Relaxed surfaces of SnGe7 (P-43m)

Miller indices refer to the conventional cell with roughly a = 5.8 Å. A slab's termination, or an adsorbate's site, needn't be the most stable one. Unless it was free, the lattice is the bulk crystal's, which may come from another functional.

A (100) slab (42 Ge and 6 Sn atoms), relaxed in r2SCAN+rVV10 with the first 24 atoms held:
48
Lattice="8.1635 0 0 0 8.1635 0 0 0 30.1051" pbc="T T F"
Ge 4.082 1.971 11.42
Ge 0 2.11 11.42
Ge 0 6.053 11.42
Ge 4.082 6.192 11.42
Sn 0 0 12.912
Ge 4.082 0 12.912
Ge 0 4.082 12.912
Sn 4.082 4.082 12.912
Ge 2.11 0 14.405
Ge 6.053 0 14.405
Ge 1.971 4.082 14.405
Ge 6.192 4.082 14.405
Ge 2.041 2.041 15.799
Ge 6.123 2.041 15.799
Ge 2.041 6.123 15.799
Ge 6.123 6.123 15.799
Ge 4.082 1.971 17.193
Ge 0 2.11 17.193
Ge 0 6.053 17.193
Ge 4.082 6.192 17.193
Sn 0 0 18.685
Ge 4.082 0 18.685
Ge 0 4.082 18.685
Sn 4.082 4.082 18.685
Sn 0 0.662 6.743
Sn 4.082 3.419 6.742
Ge 4.082 0.865 7.81
Ge 0 3.215 7.811
Ge 1.932 0.022 8.567
Ge 6.232 0.022 8.567
Ge 2.15 4.059 8.567
Ge 6.013 4.059 8.567
Ge 2.041 6.122 9.974
Ge 6.122 6.122 9.974
Ge 2.042 2.04 10.055
Ge 6.122 2.04 10.055
Ge 2.085 0.045 20.197
Ge 6.078 0.045 20.197
Ge 1.997 4.126 20.197
Ge 6.166 4.126 20.197
Ge 2.145 2.058 21.645
Ge 6.018 2.058 21.645
Ge 1.937 6.14 21.644
Ge 6.226 6.14 21.644
Ge 0 3.004 22.441
Ge 4.082 7.085 22.443
Ge 4.082 1.47 23.221
Ge 0 5.552 23.219
